Relaxed structures from a DFT study of the etch step (*Si)3SiBr + Br2(g) → (*Si)2SiBr2 + *SiBr (Br2 breaking the Si-Si back bond) on Si(111), with one H on each top Si atom

They can include metastable forms, forms that only their symmetry keeps from distorting, and reference structures, such as a clean host or a free molecule. Many lattices were held, and may come from another functional. Learned potentials proposed many of the starting structures, and made any amorphous part.

A slab (3 Br, 17 H and 54 Si atoms), relaxed in r2SCAN+rVV10 with the first 27 atoms held:
74
Lattice="11.531 0 0 -5.7655 9.9861 0 0 0 27.5" pbc="T T F"
H 1.922 1.11 6
H 5.765 1.11 6
H 9.609 1.11 6
H 0 4.438 6
H 3.844 4.438 6
H 7.687 4.438 6
H -1.922 7.767 6
H 1.922 7.767 6
H 5.766 7.767 6
Si 1.922 1.11 7.496
Si 5.765 1.11 7.496
Si 9.609 1.11 7.496
Si 0 4.438 7.496
Si 3.844 4.438 7.496
Si 7.687 4.438 7.496
Si -1.922 7.767 7.496
Si 1.922 7.767 7.496
Si 5.766 7.767 7.496
Si 0 0 8.28
Si 3.844 0 8.28
Si 7.687 0 8.28
Si -1.922 3.329 8.28
Si 1.922 3.329 8.28
Si 5.766 3.329 8.28
Si -3.844 6.657 8.28
Si 0 6.657 8.28
Si 3.844 6.657 8.28
Si 0.002 0.001 10.626
Si 7.687 -0.001 10.625
Si -1.921 3.329 10.627
Si 1.921 3.328 10.627
Si 5.768 3.332 10.631
Si -0.004 6.661 10.625
Si 3.848 6.657 10.631
Si 7.684 6.655 10.632
Si -1.92 9.982 10.625
Si 0.001 2.219 11.415
Si 3.846 2.217 11.402
Si 7.69 2.216 11.409
Si -1.921 5.548 11.412
Si 5.763 5.546 11.441
Si 1.921 5.55 11.401
Si -3.842 8.876 11.411
Si 0.002 8.878 11.416
Si 3.844 8.878 11.408
Si 0.005 2.22 13.765
Si 3.848 2.199 13.752
Si 7.693 2.216 13.755
Si -1.916 5.55 13.759
Si 1.908 5.561 13.751
Si 5.786 5.558 13.814
Si -3.837 8.878 13.757
Si 0.001 8.877 13.767
Si 3.846 8.881 13.753
Si 1.923 1.107 14.528
Si 5.777 1.11 14.53
Si 9.614 1.109 14.523
Si 0.001 4.437 14.529
Si 3.831 4.43 14.465
Si 7.713 4.422 14.537
Si -1.92 7.766 14.53
Si 1.93 7.775 14.528
Si 5.767 7.794 14.536
H 1.932 1.1 16.022
H 5.771 1.115 16.024
H 9.608 1.105 16.017
H 0 4.448 16.022
H 7.766 4.388 16.026
H -1.925 7.763 16.024
H 1.932 7.768 16.022
H 5.765 7.856 16.025
Br 3.635 4.321 16.741
Br 5.999 5.668 18.048
Br -3.648 6.752 18.873

A slab (3 Br, 17 H and 54 Si atoms), relaxed in r2SCAN+rVV10 with the first 27 atoms held:
74
Lattice="11.531 0 0 -5.7655 9.9861 0 0 0 27.5" pbc="T T F"
H 1.922 1.11 6
H 5.765 1.11 6
H 9.609 1.11 6
H 0 4.438 6
H 3.844 4.438 6
H 7.687 4.438 6
H -1.922 7.767 6
H 1.922 7.767 6
H 5.766 7.767 6
Si 1.922 1.11 7.496
Si 5.765 1.11 7.496
Si 9.609 1.11 7.496
Si 0 4.438 7.496
Si 3.844 4.438 7.496
Si 7.687 4.438 7.496
Si -1.922 7.767 7.496
Si 1.922 7.767 7.496
Si 5.766 7.767 7.496
Si 0 0 8.28
Si 3.844 0 8.28
Si 7.687 0 8.28
Si -1.922 3.329 8.28
Si 1.922 3.329 8.28
Si 5.766 3.329 8.28
Si -3.844 6.657 8.28
Si 0 6.657 8.28
Si 3.844 6.657 8.28
Si -0.003 0.007 10.62
Si 3.86 0.009 10.625
Si 7.693 0.003 10.625
Si -1.918 3.323 10.621
Si 1.919 3.326 10.64
Si 5.759 3.318 10.639
Si 7.655 6.638 10.619
Si 0.016 6.666 10.626
Si 3.831 6.657 10.638
Si -1.926 5.559 11.332
Si -3.835 8.868 11.329
Si 0 2.218 11.433
Si 7.691 2.22 11.415
Si 0.013 8.883 11.423
Si 3.846 8.879 11.414
Si 3.838 2.229 11.451
Si 1.928 5.536 11.45
Si 5.719 5.521 11.461
Si -1.893 5.589 13.638
Si -3.789 8.886 13.633
Si 0.012 2.227 13.79
Si 3.851 2.17 13.823
Si 7.71 2.234 13.762
Si 1.881 5.575 13.821
Si 5.889 5.622 13.845
Si 0.032 8.892 13.776
Si 3.869 8.886 13.761
Si 1.916 1.037 14.501
Si 9.62 1.113 14.537
Si -0.07 4.47 14.501
Si 7.804 4.463 14.482
Si -1.908 7.776 14.476
Si 5.851 7.861 14.479
Si 5.807 1.119 14.57
Si 1.954 7.792 14.571
Si 3.358 4.16 14.962
H 1.906 0.799 15.967
H 9.607 1.104 16.03
H 7.921 4.483 15.968
H -0.273 4.578 15.968
H -1.976 7.739 15.966
H 5.931 7.956 15.965
H 5.82 1.107 16.062
H 1.951 7.809 16.063
Br 5.008 5.141 16.242
Br 2.236 3.503 16.821
Br 4.955 5.21 18.903

A slab (3 Br, 17 H and 54 Si atoms), relaxed in r2SCAN+rVV10 with the first 27 atoms held:
74
Lattice="11.531 0 0 -5.7655 9.9861 0 0 0 27.5" pbc="T T F"
H 1.922 1.11 6
H 5.765 1.11 6
H 9.609 1.11 6
H 0 4.438 6
H 3.844 4.438 6
H 7.687 4.438 6
H -1.922 7.767 6
H 1.922 7.767 6
H 5.766 7.767 6
Si 1.922 1.11 7.496
Si 5.765 1.11 7.496
Si 9.609 1.11 7.496
Si 0 4.438 7.496
Si 3.844 4.438 7.496
Si 7.687 4.438 7.496
Si -1.922 7.767 7.496
Si 1.922 7.767 7.496
Si 5.766 7.767 7.496
Si 0 0 8.28
Si 3.844 0 8.28
Si 7.687 0 8.28
Si -1.922 3.329 8.28
Si 1.922 3.329 8.28
Si 5.766 3.329 8.28
Si -3.844 6.657 8.28
Si 0 6.657 8.28
Si 3.844 6.657 8.28
Si -0.004 0.007 10.62
Si 3.861 0.009 10.624
Si 7.692 0.003 10.626
Si -1.919 3.323 10.621
Si 1.919 3.325 10.639
Si 5.759 3.319 10.639
Si 7.654 6.638 10.618
Si 0.013 6.664 10.626
Si 3.831 6.656 10.638
Si -1.928 5.558 11.337
Si -3.834 8.869 11.324
Si -0.001 2.219 11.432
Si 7.69 2.219 11.416
Si 1.927 5.535 11.449
Si 0.013 8.881 11.423
Si 3.846 8.878 11.415
Si 3.839 2.229 11.451
Si 5.719 5.522 11.463
Si -1.902 5.586 13.645
Si -3.785 8.892 13.627
Si 0.011 2.227 13.787
Si 3.853 2.171 13.824
Si 7.708 2.234 13.763
Si 1.875 5.572 13.819
Si 5.891 5.628 13.845
Si 0.033 8.889 13.776
Si 3.869 8.885 13.762
Si 1.916 1.04 14.498
Si 9.62 1.113 14.535
Si -0.075 4.469 14.501
Si 7.795 4.46 14.49
Si -1.909 7.776 14.474
Si 5.858 7.869 14.474
Si 5.808 1.116 14.569
Si 1.955 7.789 14.571
Si 3.348 4.156 14.962
H 1.901 0.797 15.963
H 9.606 1.105 16.028
H 7.906 4.477 15.977
H -0.268 4.568 15.97
H -1.981 7.744 15.965
H 5.941 7.967 15.959
H 5.824 1.099 16.06
H 1.95 7.804 16.063
Br 4.965 5.201 16.231
Br 2.24 3.492 16.824
Br 4.837 5.375 18.891

A slab (3 Br, 17 H and 54 Si atoms), relaxed in r2SCAN+rVV10 with the first 27 atoms held:
74
Lattice="11.531 0 0 -5.7655 9.9861 0 0 0 27.5" pbc="T T F"
H 1.922 1.11 6
H 5.765 1.11 6
H 9.609 1.11 6
H 0 4.438 6
H 3.844 4.438 6
H 7.687 4.438 6
H -1.922 7.767 6
H 1.922 7.767 6
H 5.766 7.767 6
Si 1.922 1.11 7.496
Si 5.765 1.11 7.496
Si 9.609 1.11 7.496
Si 0 4.438 7.496
Si 3.844 4.438 7.496
Si 7.687 4.438 7.496
Si -1.922 7.767 7.496
Si 1.922 7.767 7.496
Si 5.766 7.767 7.496
Si 0 0 8.28
Si 3.844 0 8.28
Si 7.687 0 8.28
Si -1.922 3.329 8.28
Si 1.922 3.329 8.28
Si 5.766 3.329 8.28
Si -3.844 6.657 8.28
Si 0 6.657 8.28
Si 3.844 6.657 8.28
Si 3.866 0.005 10.612
Si 1.912 3.321 10.625
Si 5.759 3.306 10.632
Si 9.611 3.32 10.616
Si 7.663 6.646 10.617
Si 0.019 6.671 10.618
Si 1.983 9.955 10.645
Si 5.708 9.962 10.636
Si 3.824 6.726 10.659
Si -1.919 5.558 11.319
Si -3.846 8.885 11.294
Si -0.002 2.202 11.399
Si 3.828 2.223 11.428
Si 7.69 2.203 11.388
Si 1.939 5.533 11.411
Si 5.697 5.522 11.418
Si 0.028 8.893 11.401
Si 3.851 8.882 11.667
Si -1.859 5.61 13.621
Si -3.76 8.895 13.586
Si -0.009 2.212 13.739
Si 7.707 2.225 13.722
Si 6.139 5.766 13.727
Si 0.051 8.896 13.744
Si 3.832 2.137 13.792
Si 1.851 5.579 13.763
Si 3.873 8.877 14.269
Si 1.891 1.026 14.469
Si -0.065 4.446 14.456
Si 7.874 4.437 14.46
Si -1.887 7.8 14.452
Si 5.807 1.124 14.556
Si 9.608 1.203 14.63
Si 5.97 7.889 14.597
Si 1.87 7.732 14.674
Si 3.179 4.061 14.931
H 1.889 0.823 15.941
H -0.227 4.545 15.93
H 7.93 4.505 15.947
Br 4.962 5.08 15.911
H -1.969 7.769 15.942
H 5.818 1.116 16.048
H 6.423 7.702 15.998
H 9.593 1.609 16.058
H 1.507 7.536 16.099
Br 2.249 3.515 16.902
Br 3.968 8.824 17.016

A slab (3 Br, 17 H and 54 Si atoms), relaxed in r2SCAN+rVV10 with the first 27 atoms held:
74
Lattice="11.531 0 0 -5.7655 9.9861 0 0 0 27.5" pbc="T T F"
H 1.922 1.11 6
H 5.765 1.11 6
H 9.609 1.11 6
H 0 4.438 6
H 3.844 4.438 6
H 7.687 4.438 6
H -1.922 7.767 6
H 1.922 7.767 6
H 5.766 7.767 6
Si 1.922 1.11 7.496
Si 5.765 1.11 7.496
Si 9.609 1.11 7.496
Si 0 4.438 7.496
Si 3.844 4.438 7.496
Si 7.687 4.438 7.496
Si -1.922 7.767 7.496
Si 1.922 7.767 7.496
Si 5.766 7.767 7.496
Si 0 0 8.28
Si 3.844 0 8.28
Si 7.687 0 8.28
Si -1.922 3.329 8.28
Si 1.922 3.329 8.28
Si 5.766 3.329 8.28
Si -3.844 6.657 8.28
Si 0 6.657 8.28
Si 3.844 6.657 8.28
Si 3.845 0.05 10.621
Si 7.687 0.002 10.625
Si 11.51 0.01 10.624
Si 9.607 3.308 10.623
Si 0.045 6.636 10.62
Si -3.824 6.667 10.589
Si 1.929 3.332 10.654
Si 5.755 3.315 10.652
Si 3.827 6.658 10.65
Si -1.912 5.546 11.321
Si -3.843 8.884 11.321
Si -0.019 8.867 11.327
Si 0.003 2.221 11.439
Si 7.683 2.217 11.44
Si 5.769 5.553 11.403
Si 3.837 8.876 11.441
Si 3.831 2.254 11.54
Si 1.949 5.519 11.537
Si -1.918 5.57 13.621
Si -3.828 8.848 13.622
Si -0.02 8.867 13.627
Si 6.053 5.72 13.709
Si -0.005 2.213 13.797
Si 7.661 2.189 13.798
Si 3.799 8.881 13.8
Si 1.966 5.524 13.948
Si 3.828 2.255 13.954
Si -1.924 7.761 14.431
Si 1.893 1.023 14.515
Si 5.746 1.031 14.543
Si 7.765 4.415 14.545
Si -0.065 4.454 14.512
Si 1.844 7.796 14.543
Si 9.6 1.113 14.556
Si 5.769 7.847 14.555
Si 3.476 4.224 15.556
H -1.934 7.756 15.924
H 1.836 0.726 15.969
H 5.847 0.724 15.992
H 9.6 1.111 16.049
H -0.344 4.559 15.967
H 7.973 4.589 16.003
H 6.027 7.931 16.013
H 1.623 8.035 15.992
Br 5.401 3.471 16.715
Br 3.746 6.264 16.745
Br 1.98 3.341 17.013

A slab (3 Br, 17 H and 54 Si atoms), relaxed in r2SCAN+rVV10 with the first 27 atoms held:
74
Lattice="11.531 0 0 -5.7655 9.9861 0 0 0 27.5" pbc="T T F"
H 1.922 1.11 6
H 5.765 1.11 6
H 9.609 1.11 6
H 0 4.438 6
H 3.844 4.438 6
H 7.687 4.438 6
H -1.922 7.767 6
H 1.922 7.767 6
H 5.766 7.767 6
Si 1.922 1.11 7.496
Si 5.765 1.11 7.496
Si 9.609 1.11 7.496
Si 0 4.438 7.496
Si 3.844 4.438 7.496
Si 7.687 4.438 7.496
Si -1.922 7.767 7.496
Si 1.922 7.767 7.496
Si 5.766 7.767 7.496
Si 0 0 8.28
Si 3.844 0 8.28
Si 7.687 0 8.28
Si -1.922 3.329 8.28
Si 1.922 3.329 8.28
Si 5.766 3.329 8.28
Si -3.844 6.657 8.28
Si 0 6.657 8.28
Si 3.844 6.657 8.28
Si 3.816 0.039 10.618
Si 7.692 0.004 10.62
Si -1.908 3.317 10.616
Si 1.921 3.339 10.645
Si 7.684 6.624 10.618
Si 0.052 6.678 10.614
Si 5.748 9.985 10.623
Si 5.739 3.291 10.652
Si 3.845 6.65 10.659
Si -1.872 5.558 11.302
Si -3.857 8.845 11.325
Si -0.027 8.912 11.342
Si 0.007 2.215 11.427
Si 7.696 2.222 11.404
Si 3.839 8.872 11.438
Si 3.802 2.24 11.525
Si 1.947 5.538 11.504
Si 5.745 5.497 11.473
Si -1.702 5.63 13.593
Si -3.854 8.789 13.628
Si -0.037 9.013 13.65
Si 7.694 2.246 13.744
Si 0.016 2.209 13.78
Si 6.158 5.672 13.831
Si 3.813 8.895 13.796
Si 3.704 2.314 13.925
Si 1.954 5.667 13.906
Si 8.052 4.47 14.42
Si -1.885 7.805 14.429
Si 1.875 0.954 14.48
Si 9.605 1.135 14.532
Si 5.707 1.215 14.515
Si 0.051 4.45 14.517
Si 5.754 7.823 14.584
Si 1.816 7.933 14.557
Si 3.203 4.332 15.395
H 1.769 0.642 15.927
Br 5.466 4.353 15.94
H 8.187 4.517 15.906
H -1.906 7.761 15.922
H 5.808 1.065 15.998
H 9.589 1.145 16.026
H -0.177 4.535 15.987
H 1.581 8.254 15.983
H 5.924 7.894 16.059
Br 2.283 3.087 17.043
Br 3.135 6.274 16.988

A slab (3 Br, 17 H and 54 Si atoms), relaxed in r2SCAN+rVV10 with the first 27 atoms held:
74
Lattice="11.531 0 0 -5.7655 9.9861 0 0 0 27.5" pbc="T T F"
H 1.922 1.11 6
H 5.765 1.11 6
H 9.609 1.11 6
H 0 4.438 6
H 3.844 4.438 6
H 7.687 4.438 6
H -1.922 7.767 6
H 1.922 7.767 6
H 5.766 7.767 6
Si 1.922 1.11 7.496
Si 5.765 1.11 7.496
Si 9.609 1.11 7.496
Si 0 4.438 7.496
Si 3.844 4.438 7.496
Si 7.687 4.438 7.496
Si -1.922 7.767 7.496
Si 1.922 7.767 7.496
Si 5.766 7.767 7.496
Si 0 0 8.28
Si 3.844 0 8.28
Si 7.687 0 8.28
Si -1.922 3.329 8.28
Si 1.922 3.329 8.28
Si 5.766 3.329 8.28
Si -3.844 6.657 8.28
Si 0 6.657 8.28
Si 3.844 6.657 8.28
Si 7.688 -0.001 10.629
Si 1.923 3.328 10.628
Si 5.765 3.327 10.628
Si 9.609 3.324 10.621
Si -3.844 6.662 10.628
Si 0.002 6.663 10.629
Si 3.844 6.659 10.628
Si -5.766 9.985 10.628
Si -1.922 9.985 10.631
Si 0 2.219 11.408
Si 3.844 2.217 11.416
Si 7.689 2.219 11.408
Si -1.92 5.545 11.394
Si 1.923 5.547 11.41
Si 5.767 5.548 11.409
Si -3.844 8.879 11.425
Si 0.001 8.881 11.427
Si 3.844 8.876 11.418
Si -1.92 5.518 13.739
Si 0 2.217 13.753
Si 3.844 2.207 13.77
Si 7.689 2.216 13.754
Si 1.915 5.553 13.762
Si 5.777 5.554 13.759
Si -3.853 8.886 13.784
Si 0.01 8.886 13.786
Si 3.845 8.876 13.769
Si 1.914 1.123 14.545
Si 5.776 1.123 14.547
Si 9.611 1.111 14.523
Si 0.003 4.43 14.526
Si 3.848 4.439 14.485
Si 7.689 4.43 14.526
Si -1.921 7.744 14.466
Si 1.928 7.766 14.543
Si 5.762 7.765 14.542
H 9.612 1.119 16.017
H 1.875 1.161 16.034
H 5.816 1.163 16.036
H -0.016 4.437 16.019
H 7.707 4.438 16.019
H -1.924 7.59 15.987
H 1.927 7.762 16.036
H 5.764 7.76 16.036
Br 3.852 4.437 16.734
Br -1.915 9.147 17.408
Br 3.869 0.875 19.01

A slab (3 Br, 17 H and 54 Si atoms), relaxed in r2SCAN+rVV10 with the first 27 atoms held:
74
Lattice="11.531 0 0 -5.7655 9.9861 0 0 0 27.5" pbc="T T F"
H 1.922 1.11 6
H 5.765 1.11 6
H 9.609 1.11 6
H 0 4.438 6
H 3.844 4.438 6
H 7.687 4.438 6
H -1.922 7.767 6
H 1.922 7.767 6
H 5.766 7.767 6
Si 1.922 1.11 7.496
Si 5.765 1.11 7.496
Si 9.609 1.11 7.496
Si 0 4.438 7.496
Si 3.844 4.438 7.496
Si 7.687 4.438 7.496
Si -1.922 7.767 7.496
Si 1.922 7.767 7.496
Si 5.766 7.767 7.496
Si 0 0 8.28
Si 3.844 0 8.28
Si 7.687 0 8.28
Si -1.922 3.329 8.28
Si 1.922 3.329 8.28
Si 5.766 3.329 8.28
Si -3.844 6.657 8.28
Si 0 6.657 8.28
Si 3.844 6.657 8.28
Si 0.001 0.002 10.628
Si 7.694 0.001 10.62
Si -1.921 3.331 10.629
Si 1.921 3.328 10.628
Si 5.766 3.33 10.628
Si -3.842 6.658 10.631
Si -0.004 6.654 10.629
Si 3.845 6.657 10.628
Si -1.925 9.985 10.628
Si 0.001 2.22 11.418
Si 3.844 2.219 11.41
Si 7.689 2.217 11.404
Si -1.925 5.547 11.43
Si 1.922 5.547 11.41
Si 5.767 5.548 11.417
Si -3.846 8.876 11.423
Si 0.006 8.879 11.393
Si 3.846 8.876 11.408
Si 7.691 2.219 13.747
Si 0.03 8.895 13.737
Si -0.001 2.221 13.77
Si 3.843 2.207 13.761
Si -1.927 5.537 13.791
Si 1.911 5.553 13.761
Si 5.775 5.552 13.771
Si -3.858 8.882 13.781
Si 3.848 8.878 13.755
Si 1.919 1.115 14.542
Si 5.775 1.117 14.526
Si 9.607 1.108 14.522
Si 0.003 4.436 14.545
Si 3.841 4.437 14.484
Si 7.679 4.419 14.546
Si -1.901 7.786 14.46
Si 1.931 7.77 14.526
Si 5.753 7.766 14.547
H 1.924 1.113 16.035
H 5.784 1.105 16.02
H 9.598 1.106 16.016
H 7.656 4.343 16.033
H 0.005 4.437 16.039
H 1.915 7.782 16.019
H 5.712 7.782 16.037
H -1.77 7.896 15.979
Br 3.831 4.44 16.734
Br -3.052 6.95 17.34
Br 7.086 5.89 18.905

A slab (3 Br, 17 H and 54 Si atoms), relaxed in r2SCAN+rVV10 with the first 27 atoms held:
74
Lattice="11.531 0 0 -5.7655 9.9861 0 0 0 27.5" pbc="T T F"
H 1.922 1.11 6
H 5.765 1.11 6
H 9.609 1.11 6
H 0 4.438 6
H 3.844 4.438 6
H 7.687 4.438 6
H -1.922 7.767 6
H 1.922 7.767 6
H 5.766 7.767 6
Si 1.922 1.11 7.496
Si 5.765 1.11 7.496
Si 9.609 1.11 7.496
Si 0 4.438 7.496
Si 3.844 4.438 7.496
Si 7.687 4.438 7.496
Si -1.922 7.767 7.496
Si 1.922 7.767 7.496
Si 5.766 7.767 7.496
Si 0 0 8.28
Si 3.844 0 8.28
Si 7.687 0 8.28
Si -1.922 3.329 8.28
Si 1.922 3.329 8.28
Si 5.766 3.329 8.28
Si -3.844 6.657 8.28
Si 0 6.657 8.28
Si 3.844 6.657 8.28
Si 1.923 3.327 10.628
Si 5.765 3.328 10.628
Si 9.611 3.323 10.621
Si -3.844 6.661 10.628
Si 0.003 6.663 10.629
Si 3.844 6.659 10.628
Si -1.921 9.984 10.631
Si 1.922 9.985 10.629
Si 5.765 9.984 10.628
Si 0.001 2.218 11.409
Si 3.845 2.217 11.416
Si 7.69 2.22 11.406
Si -1.919 5.543 11.393
Si 1.924 5.547 11.41
Si 5.767 5.547 11.409
Si -3.843 8.879 11.423
Si 0.001 8.88 11.428
Si 3.844 8.876 11.418
Si 7.692 2.217 13.75
Si -1.919 5.516 13.737
Si 0.002 2.214 13.755
Si 3.846 2.206 13.77
Si 1.915 5.552 13.761
Si 5.777 5.553 13.761
Si -3.853 8.885 13.781
Si 0.01 8.887 13.788
Si 3.844 8.876 13.77
Si 1.917 1.12 14.546
Si 5.78 1.125 14.546
Si 9.611 1.111 14.524
Si 0.004 4.428 14.526
Si 3.847 4.437 14.485
Si 7.69 4.429 14.524
Si -1.922 7.741 14.463
Si 1.928 7.764 14.542
Si 5.762 7.765 14.542
H 9.608 1.119 16.018
H 1.88 1.151 16.036
H 5.829 1.176 16.034
H -0.017 4.437 16.019
H 7.709 4.436 16.018
H -1.937 7.579 15.983
H 1.928 7.759 16.035
H 5.766 7.762 16.035
Br 3.846 4.437 16.734
Br -1.809 9.16 17.361
Br 4.119 0.904 18.94

A slab (3 Br, 17 H and 54 Si atoms), relaxed in r2SCAN+rVV10 with the first 27 atoms held:
74
Lattice="11.531 0 0 -5.7655 9.9861 0 0 0 27.5" pbc="T T F"
H 1.922 1.11 6
H 5.765 1.11 6
H 9.609 1.11 6
H 0 4.438 6
H 3.844 4.438 6
H 7.687 4.438 6
H -1.922 7.767 6
H 1.922 7.767 6
H 5.766 7.767 6
Si 1.922 1.11 7.496
Si 5.765 1.11 7.496
Si 9.609 1.11 7.496
Si 0 4.438 7.496
Si 3.844 4.438 7.496
Si 7.687 4.438 7.496
Si -1.922 7.767 7.496
Si 1.922 7.767 7.496
Si 5.766 7.767 7.496
Si 0 0 8.28
Si 3.844 0 8.28
Si 7.687 0 8.28
Si -1.922 3.329 8.28
Si 1.922 3.329 8.28
Si 5.766 3.329 8.28
Si -3.844 6.657 8.28
Si 0 6.657 8.28
Si 3.844 6.657 8.28
Si 0.002 0.006 10.623
Si 7.684 0.006 10.624
Si 3.841 0.123 10.613
Si 2.025 3.279 10.643
Si 5.66 3.279 10.644
Si 9.609 3.31 10.618
Si 0.013 6.646 10.63
Si 7.676 6.645 10.629
Si 3.845 6.668 10.639
Si -3.802 8.896 11.311
Si -0.044 8.898 11.311
Si 0.041 2.24 11.365
Si 7.646 2.241 11.366
Si -1.92 5.527 11.375
Si 1.948 5.51 11.414
Si 5.742 5.51 11.414
Si 3.844 8.889 11.416
Si 3.843 2.216 11.751
Si -3.797 8.846 13.624
Si -0.046 8.85 13.623
Si 0.031 2.246 13.705
Si 7.663 2.245 13.705
Si -1.92 5.507 13.716
Si 1.87 5.59 13.785
Si 5.822 5.586 13.786
Si 3.845 8.905 13.769
Si 9.613 1.16 14.486
Si -1.92 7.715 14.459
Si 1.853 7.837 14.458
Si 5.835 7.834 14.461
Si -0.007 4.426 14.556
Si 7.702 4.424 14.558
Si 1.683 0.909 14.692
Si 6.012 0.91 14.693
Si 3.845 5.206 14.977
Si 3.847 1.321 15.429
H -1.919 7.677 15.946
H 1.651 7.921 15.927
H 6.038 7.921 15.93
H 1.085 0.574 16.025
H 6.613 0.571 16.024
H 9.613 1.198 15.98
H -0.035 4.415 16.05
H 7.73 4.413 16.052
Br 3.833 3.386 16.531
Br 3.845 6.472 16.879
Br 3.848 0.186 17.408

A slab (3 Br, 17 H and 54 Si atoms), relaxed in r2SCAN+rVV10 with the first 27 atoms held:
74
Lattice="11.531 0 0 -5.7655 9.9861 0 0 0 27.5" pbc="T T F"
H 1.922 1.11 6
H 5.765 1.11 6
H 9.609 1.11 6
H 0 4.438 6
H 3.844 4.438 6
H 7.687 4.438 6
H -1.922 7.767 6
H 1.922 7.767 6
H 5.766 7.767 6
Si 1.922 1.11 7.496
Si 5.765 1.11 7.496
Si 9.609 1.11 7.496
Si 0 4.438 7.496
Si 3.844 4.438 7.496
Si 7.687 4.438 7.496
Si -1.922 7.767 7.496
Si 1.922 7.767 7.496
Si 5.766 7.767 7.496
Si 0 0 8.28
Si 3.844 0 8.28
Si 7.687 0 8.28
Si -1.922 3.329 8.28
Si 1.922 3.329 8.28
Si 5.766 3.329 8.28
Si -3.844 6.657 8.28
Si 0 6.657 8.28
Si 3.844 6.657 8.28
Si 3.841 0.015 10.629
Si 11.516 0.009 10.618
Si -1.916 3.327 10.624
Si 5.774 3.324 10.639
Si 1.93 3.442 10.643
Si 0.108 6.594 10.612
Si 3.75 6.593 10.643
Si 7.673 6.651 10.629
Si 1.926 9.982 10.624
Si -1.88 5.573 11.312
Si -0.002 8.828 11.311
Si 0.039 2.243 11.367
Si 7.698 2.213 11.416
Si 3.824 2.258 11.413
Si 5.722 5.545 11.413
Si 3.843 8.831 11.367
Si -3.86 8.885 11.375
Si 1.922 5.547 11.749
Si -1.923 5.602 13.625
Si -0.048 8.853 13.623
Si 0.038 2.229 13.707
Si 3.852 8.84 13.707
Si -3.878 8.895 13.716
Si 3.851 2.153 13.786
Si 7.712 2.207 13.769
Si 5.827 5.574 13.785
Si 5.792 1.017 14.459
Si 9.653 1.085 14.487
Si 7.781 4.465 14.46
Si -1.964 7.793 14.459
Si 1.906 1.105 14.557
Si 5.76 7.782 14.557
Si -0.293 4.329 14.695
Si 1.867 8.077 14.695
Si 4.508 4.054 14.977
Si 1.14 6 15.44
H 5.766 0.795 15.927
H 7.957 4.598 15.929
H -1.996 7.812 15.946
H 9.684 1.068 15.982
H -0.888 3.976 16.025
H 1.877 8.768 16.025
H 1.883 1.087 16.051
H 5.766 7.811 16.051
Br 2.936 4.97 16.534
Br 5.606 3.42 16.877
Br 0.159 6.562 17.42

A slab (3 Br, 17 H and 54 Si atoms), relaxed in r2SCAN+rVV10 with the first 27 atoms held:
74
Lattice="11.531 0 0 -5.7655 9.9861 0 0 0 27.5" pbc="T T F"
H 1.922 1.11 6
H 5.766 1.11 6
H 9.609 1.11 6
H 0 4.438 6
H 3.844 4.438 6
H 7.687 4.438 6
H -1.922 7.767 6
H 1.922 7.767 6
H 5.766 7.767 6
Si 1.922 1.11 7.496
Si 5.766 1.11 7.496
Si 9.609 1.11 7.496
Si 0 4.438 7.496
Si 3.844 4.438 7.496
Si 7.687 4.438 7.496
Si -1.922 7.767 7.496
Si 1.922 7.767 7.496
Si 5.766 7.767 7.496
Si 0 0 8.28
Si 3.844 0 8.28
Si 7.687 0 8.28
Si -1.922 3.329 8.28
Si 1.922 3.329 8.28
Si 5.766 3.329 8.28
Si -3.844 6.658 8.28
Si 0 6.658 8.28
Si 3.844 6.658 8.28
Si 3.872 0.038 10.617
Si 11.526 0.004 10.618
Si 5.77 3.338 10.644
Si 9.598 3.318 10.615
Si 0.009 6.623 10.62
Si 7.637 6.679 10.614
Si 1.939 9.984 10.623
Si 1.952 3.288 10.651
Si 3.844 6.648 10.659
Si -1.968 5.559 11.301
Si 0.014 8.845 11.325
Si -3.816 8.913 11.341
Si -0.005 2.221 11.402
Si 7.685 2.215 11.428
Si 3.85 8.871 11.436
Si 3.891 2.239 11.523
Si 1.948 5.492 11.473
Si 5.744 5.539 11.503
Si -2.142 5.629 13.592
Si 0.013 8.791 13.629
Si -3.801 9.017 13.65
Si 0.001 2.247 13.742
Si 7.678 2.204 13.781
Si 1.537 5.67 13.835
Si 3.878 8.892 13.794
Si 3.997 2.316 13.923
Si 5.743 5.672 13.904
Si -0.363 4.473 14.416
Si -1.955 7.804 14.429
Si 5.818 0.951 14.48
Si 9.624 1.132 14.531
Si 1.991 1.22 14.513
Si 7.641 4.445 14.518
Si 1.934 7.824 14.578
Si 5.879 7.936 14.556
Si 4.509 4.33 15.386
H 5.926 0.635 15.925
Br 2.236 4.378 15.904
H -0.492 4.517 15.904
H -1.935 7.76 15.922
H 1.888 1.074 15.997
H 9.64 1.142 16.025
H 7.868 4.533 15.988
H 6.107 8.253 15.983
H 1.772 7.89 16.055
Br 5.406 3.078 17.042
Br 4.581 6.265 16.999
